Relaxed structures: PdSn on amorphous Al2O3

The learned potential PET-MAD made the oxide and the electrode by melting and quenching. DFT then relaxed the atoms toward forces of 0.1 eV/Å.

A periodic stack of oxide and electrode (Al58O87Pd29Sn29), relaxed in r2SCAN:
203
Lattice="10.5 0 0 0 10.5 0 0 0 27.2072" pbc="T T T"
Al 10.082 3.067 0.359
O 2.094 5.682 0.496
O 7.127 5.433 0.625
Al 0.443 6.084 0.632
O 1.368 2.959 1.015
O 4.467 1.444 1.17
O 9.271 1.639 1.173
O 4.321 4.358 1.153
O 6.733 2.969 1.341
O 10.021 4.668 1.272
O 2.717 9.316 1.305
O 6.858 10.455 1.399
Al 10.144 0.099 1.522
Al 5.071 10.129 1.455
Al 7.594 1.496 1.733
Al 7.454 8.752 1.698
O 0.45 7.481 1.781
Al 5.065 2.927 1.947
Al 3.008 5.284 1.907
O 5.671 8.374 1.929
O 1.074 0.774 2.215
Al 2.011 8.082 2.345
O 9.136 9.368 2.328
Al 7.162 5.641 2.397
O 3.275 6.913 2.638
O 7.981 7.207 2.571
Al 1.528 2.603 2.753
Al 2.607 0.086 2.852
Al 9.756 4.459 3.024
Al 9.622 7.664 3.077
Al 4.912 7.392 3.205
O 4.376 10.285 3.159
O 2.319 4.346 3.256
O 8.039 4.354 3.261
O 5.675 5.803 3.327
O 7.626 1.617 3.451
O 5.46 3.157 3.648
O 2.679 1.674 3.73
O 0.042 3.022 3.682
O 10.136 5.981 3.663
O 1.76 9.212 3.706
Al 7.27 3.169 4.375
O 9.876 0.365 4.843
Al 4.994 4.497 4.751
O 10.051 8.098 4.785
O 4.968 8.262 4.759
Al 5.067 10.056 4.804
Al 8.107 0.705 4.881
Al 0.537 9.506 5.037
Al 2.442 4.875 5.07
Al 10.264 2.102 5.22
O 3.905 5.898 5.191
O 6.684 10.38 5.277
Al 10.182 6.379 5.404
Al 2.927 1.917 5.456
O 8.533 2.387 5.559
O 3.568 3.538 5.554
O 6.515 4.258 5.633
O 3.838 0.404 5.905
O 1.142 5.603 5.867
O 1.271 2.135 6.101
O 8.721 6.008 6.164
Al 4.574 7.226 6.163
O 1.354 9.719 6.496
Al 7.23 5.47 6.728
O 5.854 6.5 7.096
Al 2.941 9.868 7.136
O 3.609 8.244 7.163
Sn 1.309 1.665 8.543
Sn 1.959 7.726 8.774
Sn 8.127 4.993 9.291
Sn 5.233 5.872 9.328
Sn 8.11 9.433 9.488
Sn 3.69 2.878 9.745
Pd 2.685 5.347 9.672
Pd 2.705 10.185 9.7
Pd 9.873 0.766 10.051
Pd 0.532 3.604 10.219
Sn 5.141 9.233 10.47
Pd 7.163 7.241 10.658
Pd 6.015 3.639 10.834
Sn 8.617 2.811 11.065
Pd 7.06 0.672 11.303
Sn 9.772 6.683 11.378
Pd 1.88 7.427 11.397
Pd 2.21 1.919 11.852
Pd 4.546 6.807 11.86
Sn 0.836 10.073 11.859
Sn 1.976 4.744 12.171
Pd 8.884 9.176 12.165
Sn 4.808 1.666 12.331
Pd 3.397 9.569 12.54
Sn 7.005 5.495 12.709
Pd 9.886 4.414 12.922
Pd 6.182 8.765 12.925
Pd 4.379 4.51 13.434
Pd 7.419 2.986 13.466
Pd 0.688 8.206 13.846
Sn 7.42 0.387 13.97
Sn 3.094 7.006 14.184
Pd 1.494 0.472 14.269
Sn 8.336 7.839 14.454
Sn 10.101 2.361 14.584
Sn 2.839 2.72 14.611
Pd 5.776 6.719 14.82
Sn 4.635 9.813 14.903
Pd 5.386 1.914 15.052
Sn 0.017 5.934 15.088
Pd 9.517 10.073 15.242
Sn 6.48 4.177 15.932
Pd 7.979 1.945 16.295
Pd 1.187 4.001 16.339
Pd 3.982 5.185 16.375
Pd 6.824 9.075 16.368
Sn 1.271 9.363 16.542
Pd 3.17 0.805 16.584
Pd 8.162 6.171 16.551
Pd 3.674 8.072 16.614
Pd 0.293 1.514 17.016
Sn 5.786 0.816 17.62
Sn 1.894 6.317 17.634
Sn 9.339 3.923 17.723
Sn 5.823 6.85 17.666
Sn 3.236 3.101 17.843
Sn 8.823 10.342 17.849
Sn 9.759 7.587 18.154
O 2.678 3.354 19.985
O 3.794 8.26 20.444
Al 8.616 4.004 20.514
O 7.044 4.69 20.515
O 9.364 7.747 20.738
O 6.827 9.771 20.731
Al 1.806 2.166 20.94
O 8.39 2.212 20.854
Al 2.524 4.882 20.869
O 0.299 3.063 21.044
O 1.594 6.442 21.017
Al 5.23 8.904 21.11
O 0.812 0.654 21.209
Al 7.824 8.34 21.245
Al 5.891 5.622 21.334
O 6.279 7.38 21.257
Al 7.273 0.909 21.41
O 4.151 5.286 21.394
Al 9.845 1.586 21.743
O 9.604 5.099 21.696
Al 10.407 6.693 21.665
Al 2.844 7.603 21.722
O 5.919 1.592 22.141
O 2.888 1.463 22.244
O 8.738 0.235 22.339
Al 1.808 0.057 22.546
O 1.796 8.806 22.492
O 1.988 4.351 22.557
O 4.663 9.66 22.561
Al 0.218 4.017 22.678
Al 4.466 1.774 23.015
O 7.894 8.281 23.025
O 6.298 5.537 23.142
O 3.413 6.841 23.242
O 10.205 2.417 23.291
Al 3.491 4.987 23.319
O 4.597 3.511 23.474
O 0.135 7.022 23.474
Al 6.777 7.133 23.767
Al 8.563 9.786 23.83
O 7.588 2.898 24.141
Al 6.206 4.002 24.055
Al 1.032 8.528 24.122
Al 5.297 9.777 24.149
O 1.02 10.406 24.138
O 10.025 4.609 24.346
O 5.436 8.023 24.543
O 6.965 10.268 24.459
O 4.544 0.863 24.598
Al 9.408 2.961 24.802
Al 9.609 6.239 24.772
O 9.711 8.855 24.858
Al 7.354 1.368 25.041
Al 3.864 7.097 25.038
O 9.076 0.947 25.107
O 3.372 5.328 25.083
O 7.809 6.53 25.12
O 2.482 8.348 25.448
Al 0.283 0.538 25.655
O 5.929 4.364 25.78
O 0.421 2.413 25.994
O 3.633 2.886 26.284
Al 4.7 1.372 26.412
O 6.406 1.874 26.369
O 10.172 6.812 26.414
O 2.029 0.579 26.455
O 8.723 3.466 26.458
Al 4.261 4.722 26.492
Al 9.391 8.449 26.547
O 4.914 6.594 26.553
Al 6.719 6.712 26.654
Al 2.072 2.319 26.752
Al 2.877 9.567 26.751
O 4.589 10.034 26.829
Al 7.063 3.722 26.985
O 10.283 9.895 27.093
O 7.762 8.165 27.202

A periodic stack of oxide and electrode (Al58O87Pd29Sn29), relaxed in r2SCAN:
203
Lattice="10.5 0 0 0 10.5 0 0 0 28.1445" pbc="T T T"
O 6.511 3.571 0.184
Al 3.145 6.079 0.199
O 9.261 4.752 0.303
Al 0.656 0.707 0.362
O 6.549 6.058 0.415
Al 6.125 1.887 0.473
O 3.788 4.348 0.518
O 4.343 1.529 0.553
O 2.041 10.068 0.783
Al 3.865 10.297 0.751
Al 3.141 2.787 0.904
O 1.379 6.143 0.869
Al 7.599 4.761 1.022
Al 1.413 8.088 0.995
Al 5.972 7.692 1.109
O 10.113 8.428 1.188
Al 10.424 5.424 1.479
O 4.324 6.869 1.483
O 5.253 9.562 1.592
O 10.472 1.333 1.85
O 6.543 1.522 2.13
O 9.22 6.371 2.368
O 8.384 9.906 2.47
O 2.623 2.546 2.597
O 0.518 4.262 2.639
O 6.945 7.787 2.562
O 2.189 7.96 2.613
Al 6.608 10.274 2.637
O 7.68 4.271 2.694
Al 8.8 8.144 2.712
Al 0.846 2.551 2.84
Al 3.574 6.778 3.113
Al 9.531 0.58 3.313
Al 6.943 2.826 3.491
O 2.961 5.19 3.644
Al 8.36 5.645 3.812
O 8.197 1.603 3.986
O 5.192 3.117 3.999
Al 1.345 8.518 4.033
Al 3.37 3.387 4.108
O 10.45 9.594 4.133
O 0.231 1.682 4.214
O 6.226 9.707 4.248
Al 1.095 5.125 4.259
O 8.543 7.585 4.439
Al 6.431 7.797 4.37
O 4.528 7.547 4.451
O 6.698 5.974 4.57
O 9.769 5.038 4.728
O 1.171 6.904 4.775
O 2.534 9.444 4.917
O 1.703 3.591 5.041
O 7.365 3.47 5.319
O 3.665 1.95 5.513
Al 8.219 1.885 5.799
Al 0.68 2.308 5.787
Al 5.341 2.659 5.817
Al 3.678 8.338 5.83
Al 3.005 0.378 5.89
Al 6.668 4.975 6.026
Al 10.378 9.991 6.004
Al 6.199 10.053 5.997
O 8.918 0.318 6.206
O 6.455 1.296 6.24
Al 8.486 7.586 6.241
O 6.878 8.379 6.245
O 1.279 0.695 6.416
O 4.441 9.861 6.422
O 9.677 2.934 6.507
Al 9.596 4.736 6.481
Al 1.06 7.039 6.635
O 10.157 8.292 6.634
O 5.288 4.179 6.681
O 8.151 5.822 6.756
O 2.639 7.614 6.966
O 0.465 5.524 7.13
Sn 4.288 4.422 9.93
Sn 5.902 9.175 9.979
Sn 0.013 4.223 10.069
Sn 1.778 7.786 10.371
Sn 9.441 6.978 10.512
Pd 4.282 6.97 10.85
Sn 10.208 0.998 10.968
Sn 4.536 1.565 11.028
Pd 8.501 9.427 11.031
Pd 2.142 3.036 11.1
Sn 6.818 5.927 11.169
Pd 3.505 9.61 11.253
Pd 6.263 3.311 11.981
Sn 2.578 5.321 12.306
Sn 7.21 0.677 12.428
Sn 8.895 3.31 12.417
Pd 0.565 9.149 12.359
Pd 6.242 8.404 12.486
Pd 10.488 5.45 12.609
Sn 2.148 0.878 12.785
Pd 8.76 7.506 13.171
Pd 5.13 5.679 13.268
Sn 3.838 8.211 13.541
Pd 4.844 0.254 13.575
Pd 3.867 3.064 13.613
Pd 9.615 0.849 13.775
Pd 0.891 3.036 13.753
Pd 1.552 7.093 14.296
Sn 6.419 3.793 14.585
Pd 7.429 9.724 14.805
Sn 10.106 9.016 14.945
Sn 6.652 7.196 14.974
Pd 2.185 9.858 15.061
Pd 8.909 3.285 15.162
Sn 9.698 5.84 15.217
Sn 2.228 4.621 15.429
Pd 4.133 6.534 15.821
Sn 4.054 1.353 15.861
Sn 0.622 1.668 16.045
Pd 4.843 9.26 16.012
Pd 4.602 3.864 16.428
Pd 8.607 0.921 16.642
Pd 7.428 5.262 16.717
Pd 8.725 7.79 16.925
Pd 0.122 4.134 17.236
Sn 2.528 8.157 17.215
Pd 2.272 0.392 17.742
Sn 6.934 9.697 17.658
Pd 5.954 1.692 17.795
Sn 8.23 3.092 18.029
Pd 2.58 5.421 17.951
Sn 5.689 6.828 18.091
Sn 10.274 9.728 18.05
Sn 0.097 6.541 18.45
Sn 1.904 2.901 18.842
Pd 4.537 9.23 18.797
Sn 4.986 4.09 19.02
Sn 4.144 1.173 19.703
O 0.759 2.536 20.718
O 3.754 8.551 20.906
O 6.764 6.966 21.252
Al 0.113 1.11 21.504
O 1.919 5.055 21.499
O 0.887 9.956 21.472
Al 5.136 7.756 21.632
O 6.271 3.557 21.72
Al 2.41 9.14 21.821
Al 6.244 5.263 21.881
O 9.808 7.389 21.908
O 9.151 0.299 21.992
Al 0.77 6.327 21.955
O 4.625 6.008 22.068
Al 0.923 3.55 22.248
Al 8.081 7.14 22.428
Al 9.837 9.222 22.448
Al 3.401 4.768 22.604
O 1.901 7.576 22.598
O 6.949 0.957 22.877
O 5.554 8.993 22.859
O 10.293 2.236 22.982
O 2.502 3.185 22.969
Al 6.035 2.474 23.138
O 0.15 5.048 23.154
O 8.233 8.666 23.247
O 7.412 5.709 23.28
O 2.814 10.075 23.315
Al 8.602 1.579 23.404
Al 7.092 9.91 23.745
O 4.75 3.789 23.759
O 4.662 1.229 23.983
O 0.172 9.484 24.025
Al 4.518 9.871 24.009
O 7.583 3.01 24.084
O 3.129 5.607 24.22
Al 2.515 7.205 24.206
Al 3.447 2.443 24.261
Al 1.546 0.007 24.482
Al 7.478 4.637 24.705
O 8.469 0.461 24.873
Al 0.151 5.383 24.862
O 3.63 8.344 24.958
O 1.899 1.602 25.064
O 0.935 6.971 25.055
O 6.014 9.709 25.177
Al 4.337 4.819 25.3
O 8.997 5.11 25.523
Al 0.152 8.509 25.515
O 3.444 3.35 25.875
O 6.099 4.768 25.851
O 1.55 9.577 26.046
O 0.772 4.266 26.148
Al 1.826 2.847 26.326
Al 8.555 1.008 26.533
Al 3.065 8.801 26.549
O 9.419 8.061 26.557
O 9.299 2.484 26.805
O 4.146 5.885 26.828
Al 9.609 4.111 26.854
Al 6.133 9.786 26.899
O 4.376 9.718 27.276
O 6.892 0.859 27.354
O 9.674 0.043 27.639
Al 5.488 4.93 27.608
O 2.543 7.75 27.79
O 1.703 2.197 27.997
O 7.11 8.717 27.998
Al 8.984 8.89 27.977

A periodic stack of oxide and electrode (Al58O87Pd29Sn29), relaxed in r2SCAN:
203
Lattice="10.5 0 0 0 10.5 0 0 0 27.982" pbc="T T T"
O 1.349 4.971 0.004
O 4.775 2.466 0.245
O 4.091 5.407 0.291
O 10.325 7.447 0.413
O 6.044 10.466 0.402
O 6.863 4.346 0.601
Al 5.932 8.755 0.552
O 0.659 1.662 0.766
Al 5.198 4.124 0.794
Al 0.788 3.44 0.866
O 7.622 8.249 0.998
Al 5.82 1.376 1.319
Al 2.584 5.341 1.263
O 0.578 9.651 1.419
O 9.772 3.865 1.451
O 4.526 8.418 1.495
Al 8.103 3.727 1.621
O 2.327 3.681 1.877
O 7.444 1.997 1.968
O 1.763 6.63 2.14
Al 0.435 7.958 2.146
Al 0.871 0.68 2.244
O 4.921 4.101 2.583
O 4.787 1.476 2.769
Al 7.732 7.966 2.823
O 6.25 6.898 2.879
O 9.363 7.236 2.882
O 2.383 1.079 3.005
Al 3.392 2.812 3.025
O 7.946 4.738 3.108
Al 4.688 7.772 3.067
Al 8.193 0.923 3.154
O 7.592 9.748 3.247
O 9.976 0.951 3.296
Al 6.207 5.152 3.303
Al 3.85 0.299 3.696
O 3.799 6.431 3.792
Al 9.312 5.726 3.87
O 1.146 8.298 3.904
Al 1.991 6.651 3.975
O 4.437 9.189 4.156
O 0.523 5.612 4.369
O 2.794 3.375 4.671
O 7.626 7.784 4.846
O 8.038 1.241 4.918
O 6.078 5.149 5.048
Al 9.996 0.915 5.121
Al 7.707 9.525 5.067
O 3.826 1.032 5.269
O 9.389 9.754 5.434
O 10.313 2.602 5.544
Al 0.437 8.911 5.457
O 8.738 5.472 5.556
Al 4.171 5.981 5.632
O 1.105 0.088 5.696
O 2.443 6.364 5.772
Al 1.421 3.261 5.926
Al 7.018 6.501 5.886
Al 3.942 2.748 6.034
O 5.259 7.37 6.048
Al 4.877 9.117 6.002
O 6.388 10.109 6.08
Al 0.759 6.113 6.197
Al 9.307 3.952 6.324
Al 2.635 0.466 6.484
Al 7.084 1.449 6.467
O 5.612 2.409 6.461
O 4.32 4.466 6.596
O 0.211 7.661 6.583
Al 6.181 4.126 6.7
O 7.822 3.204 6.807
O 0.489 4.511 6.862
O 2.436 2.216 6.958
O 3.531 9.58 7.001
O 6.772 5.668 7.456
Sn 8.093 0.316 8.908
Sn 5.861 6.68 9.141
Pd 4.178 8.735 9.345
Sn 9.463 6.972 9.551
Sn 0.203 1.836 9.85
Sn 1.624 8.318 9.812
Sn 3.866 2.585 9.967
Pd 7.263 8.65 10.282
Sn 7.109 3.332 10.439
Pd 2.327 0.335 10.5
Pd 9.875 9.727 10.63
Pd 10.083 4.47 10.815
Pd 4.836 4.92 10.845
Sn 2.158 5.366 10.941
Sn 5.06 0.061 10.986
Pd 7.588 5.867 11.088
Pd 7.523 0.946 11.426
Pd 1.921 2.8 11.806
Sn 4.465 7.57 11.928
Pd 0.405 7.039 12.042
Pd 5.122 2.427 12.505
Sn 9.841 2.568 12.697
Sn 8.48 7.848 12.699
Sn 1.115 9.687 12.65
Pd 6.316 9.251 12.994
Sn 6.282 4.788 13.207
Pd 9.136 0.02 13.344
Pd 3.459 0.195 13.347
Pd 3.417 4.948 13.312
Pd 9.004 5.111 13.475
Pd 2.595 7.707 13.813
Pd 7.672 2.612 14.175
Sn 2.519 2.596 14.359
Sn 0.887 5.739 14.496
Sn 5.865 0.789 14.575
Pd 7.074 6.915 14.789
Pd 10.273 8.394 14.762
Pd 5.016 3.453 15.301
Pd 4.678 8.845 15.258
Pd 10.385 3.262 15.396
Sn 4.531 6.194 15.527
Pd 7.614 9.613 15.712
Sn 9.786 0.601 15.799
Sn 2.047 9.516 15.902
Sn 7.912 4.508 16.07
Pd 3.768 1.001 16.238
Pd 2.562 4.49 16.376
Sn 8.964 7.296 16.828
Pd 1.336 7.151 16.852
Pd 6.837 1.947 16.976
Sn 1.565 2.01 17.424
Pd 6.318 7.643 17.359
Sn 5.501 10.143 17.742
Sn 0.307 4.929 17.808
Sn 4.542 3.207 17.912
Sn 3.661 7.72 18
Sn 9.15 2.481 18.226
Sn 8.337 9.948 18.383
O 3.403 7.719 20.957
O 5.279 10.302 21.119
O 9.09 2.994 21.182
O 1.862 5.019 21.23
Al 2.184 6.653 21.527
O 0.529 7.53 21.575
Al 4.136 9.128 21.689
O 1.064 2.196 21.835
O 6.183 2.816 21.766
O 2.546 10.078 21.834
Al 7.767 3.762 21.851
O 7.922 5.635 21.862
Al 6.235 0.934 21.989
O 10.267 10.455 22.035
Al 9.283 6.898 22.142
Al 0.997 9.215 22.096
Al 9.839 1.773 22.167
O 3.431 2.676 22.249
Al 1.885 3.691 22.248
O 7.951 0.831 22.355
O 8.356 8.298 22.382
Al 2.387 1.202 22.467
Al 4.87 3.555 22.7
O 5.04 5.348 22.792
Al 8.765 9.873 22.844
Al 6.762 5.641 23.258
O 2.53 6.66 23.354
O 4.619 8.556 23.362
O 5.517 0.703 23.625
O 7.466 4.01 23.664
O 9.902 6.362 23.723
O 0.966 8.834 23.842
O 9.937 2.464 23.916
Al 4.293 6.798 23.884
O 1.79 0.917 24.124
O 1.898 3.832 24.09
Al 1.026 7.11 24.156
O 4.834 3.3 24.514
O 6.271 6.75 24.483
O 9.259 10.133 24.545
Al 8.566 3.142 24.817
Al 4.985 9.782 24.779
Al 0.551 10.242 24.93
Al 5.747 1.836 24.959
Al 1.092 2.373 24.964
Al 3.321 4.068 25.198
O 7.489 1.783 25.469
O 3.876 5.778 25.475
Al 9.47 6.022 25.455
O 6.732 9.454 25.454
Al 8.138 0.077 25.839
O 9.114 4.409 25.835
O 0.649 6.534 25.787
Al 6.829 7.716 25.807
O 3.923 8.721 25.792
O 4.702 0.83 25.914
O 0.279 1.258 26.1
O 2.651 2.824 26.275
O 8.488 7.325 26.284
O 0.997 9.362 26.433
Al 2.677 9.151 26.935
Al 4.146 6.737 27.001
Al 3.637 1.558 27.111
O 5.752 7.495 27.189
O 9.066 10.038 27.289
Al 1.039 6.624 27.466
Al 0.485 0.234 27.599
O 2.599 7.451 27.553
O 2.668 0.234 27.694
Al 8.933 8.321 27.794

A periodic stack of oxide and electrode (Al58O87Pd29Sn29), relaxed in r2SCAN:
203
Lattice="10.5 0 0 0 10.5 0 0 0 28.2691" pbc="T T T"
O 7.908 10.166 0.083
Al 3.675 1.818 0.289
O 4.584 3.362 0.296
Al 9.258 5.867 0.536
O 5.648 8.08 0.514
O 5.013 0.499 0.556
Al 2.054 5.999 0.564
Al 4.377 9.36 0.698
O 8.649 4.165 0.807
Al 6.219 3.782 0.865
Al 9.7 10.13 0.869
Al 6.713 0.565 1.011
O 9.813 1.374 1.035
O 7.105 2.267 1.041
O 0.399 5.559 1.027
O 8.175 6.997 1.112
O 1.087 10.043 1.115
O 2.205 7.629 1.224
Al 1.177 1.341 1.579
Al 6.617 7.065 1.748
Al 8.882 2.653 1.829
O 5.798 5.356 1.766
O 3.007 1.835 2.081
O 2.57 5.063 2.108
O 3.867 9.446 2.385
O 9.275 9.471 2.433
O 0.311 3.01 2.537
Al 0.848 4.711 2.584
Al 4.228 5.271 2.722
O 6.63 10.336 2.658
Al 2.841 8.061 2.814
O 4.189 6.948 3.256
O 0.846 0.627 3.376
O 8.118 2.526 3.375
O 6.864 7.823 3.372
Al 5.022 10.185 3.546
Al 3.642 2.492 3.591
Al 7.916 9.41 3.639
Al 0.177 9.501 3.561
O 5.024 1.407 3.944
O 4.513 4.035 3.916
O 1.502 8.333 3.915
O 0.034 5.265 3.96
Al 0.617 2.167 4.14
Al 6.824 1.829 4.288
O 2.168 2.977 4.514
Al 5.454 7.5 4.455
O 9.372 9.06 4.749
O 4.966 9.083 4.853
O 7.617 0.371 5.009
O 5.805 6.046 5.38
O 2.394 6.088 5.403
O 10.237 1.758 5.56
O 6.476 2.996 5.57
Al 10.164 5.386 5.629
Al 2.317 4.381 5.739
Al 1.589 7.616 5.65
Al 5.244 4.318 5.798
Al 8.901 0.749 6.175
O 8.541 4.955 6.16
O 10.455 7.045 6.188
Al 9.273 8.357 6.38
O 0.677 4.132 6.462
O 3.747 3.855 6.574
Al 7.166 6.09 6.577
O 1.718 9.065 6.586
O 7.749 7.668 6.745
Al 7.616 3.545 6.802
Al 0.003 2.629 7.224
O 9.645 9.947 7.183
O 8.645 2.216 7.292
O 6.397 4.693 7.39
Al 0.932 10.143 7.67
O 1.159 1.404 7.78
Sn 3.108 2.539 8.606
Sn 2.821 6.15 8.787
Sn 0.101 3.883 9.844
Sn 1.613 9.105 10.171
Sn 5.167 5.372 10.397
Pd 0.805 6.497 10.538
Pd 4.084 1.414 10.723
Pd 2.579 4.173 10.778
Sn 8.803 6.889 11.181
Pd 3.55 7.379 11.173
Sn 6.549 2.183 11.296
Sn 5.018 9.539 11.474
Pd 7.358 4.682 11.596
Sn 9.762 0.292 11.675
Pd 0.967 2.255 12.216
Pd 10.104 4.697 12.308
Pd 6.5 7.534 12.429
Pd 2.472 10.363 12.425
Pd 0.439 8.363 12.59
Pd 7.251 0 12.837
Sn 3.537 2.83 12.89
Sn 2.031 6.051 13.017
Pd 8.689 2.468 13.071
Pd 4.779 5.283 13.092
Pd 3.959 8.084 13.753
Pd 6.05 2.823 13.972
Sn 8.681 8.382 13.998
Sn 7.665 5.012 14.166
Pd 10.078 0.265 14.312
Sn 4.77 0.297 14.416
Pd 10.251 6.141 14.649
Sn 0.211 3.212 14.807
Sn 1.764 9.329 14.798
Pd 2.305 1.486 14.917
Pd 2.728 4.367 15.073
Pd 6.33 8.825 15.094
Sn 7.959 1.666 15.636
Sn 4.973 6.337 15.556
Pd 2.236 6.945 15.847
Pd 7.834 6.822 16.152
Sn 4.663 2.925 16.276
Pd 3.892 9.06 16.539
Pd 8.561 9.686 16.62
Pd 5.848 0.54 17.042
Sn 10.296 7.733 16.99
Sn 0.455 0.562 17.059
Sn 0.977 5.074 17.334
Pd 9.714 2.918 17.513
Pd 2.228 2.75 17.564
Sn 6.339 8.457 17.894
Sn 8.393 5.114 18.02
Pd 5.793 5.757 18.033
Pd 6.751 2.991 18.092
Sn 3.286 0.4 18.232
Sn 3.432 6.969 18.34
Sn 8.288 0.875 18.81
Sn 4.209 3.86 19.091
Sn 5.487 1.222 19.908
O 9.141 5.936 20.004
O 0.445 8.571 20.946
Al 9.797 7.301 20.961
Al 9.827 4.705 21.059
O 3.47 4.152 21.245
O 0.247 3.2 21.27
Al 2.05 3.122 21.808
O 0.311 5.965 21.805
O 8.414 8.122 21.8
O 8.677 0.894 21.867
O 6.252 6.147 21.896
O 2.2 1.427 21.965
O 8.49 4.022 22.088
Al 4.669 5.219 22.087
Al 9.404 2.393 22.227
Al 1.148 8.983 22.443
Al 8.741 9.794 22.501
O 3.468 6.422 22.63
O 2.814 9.476 22.717
Al 6.958 7.618 22.844
Al 7.216 4.981 22.857
Al 1.74 5.915 22.865
Al 3.286 0.751 23.116
O 5.697 4.124 23.215
O 1.765 4.174 23.259
O 10.355 9.816 23.336
Al 3.559 8.025 23.529
O 5.35 8.164 23.468
O 1.414 7.524 23.596
O 7.43 9.411 23.652
O 3.654 2.413 23.862
O 9.637 2.437 23.99
O 7.74 6.309 23.998
O 4.415 0.069 24.337
Al 5.871 9.594 24.427
Al 5.271 2.868 24.463
O 6.737 1.994 24.837
Al 2.77 3.87 24.77
O 10.239 5.455 24.929
Al 10.364 3.681 25.092
O 2.423 5.705 25.125
Al 10.443 9.761 25.09
Al 8.406 1.737 25.169
Al 0.921 6.823 25.294
O 10.018 8.006 25.345
O 3.324 8.27 25.29
Al 8.771 6.664 25.486
O 4.374 3.891 25.648
O 1.365 0.043 25.746
O 8.96 0.1 25.716
O 1.424 3.035 25.661
Al 3.768 9.955 26.059
O 9.046 3.045 26.249
O 5.565 9.378 26.2
Al 3.269 6.776 26.347
O 7.674 7.88 26.411
Al 1.872 1.54 26.549
O 5.067 6.479 26.498
O 3.596 1.17 26.71
O 8.946 5.7 27.044
O 1.537 7.231 27.02
Al 6.013 7.847 26.99
Al 8.556 9.31 26.956
Al 4.763 4.688 27.162
Al 8.234 4.12 27.321
O 6.533 4.369 27.457
O 3.253 5.5 27.708
O 3.195 9.226 27.684
O 10.117 9.033 27.757
O 1.82 1.948 28.249
Al 1.463 8.753 28.167
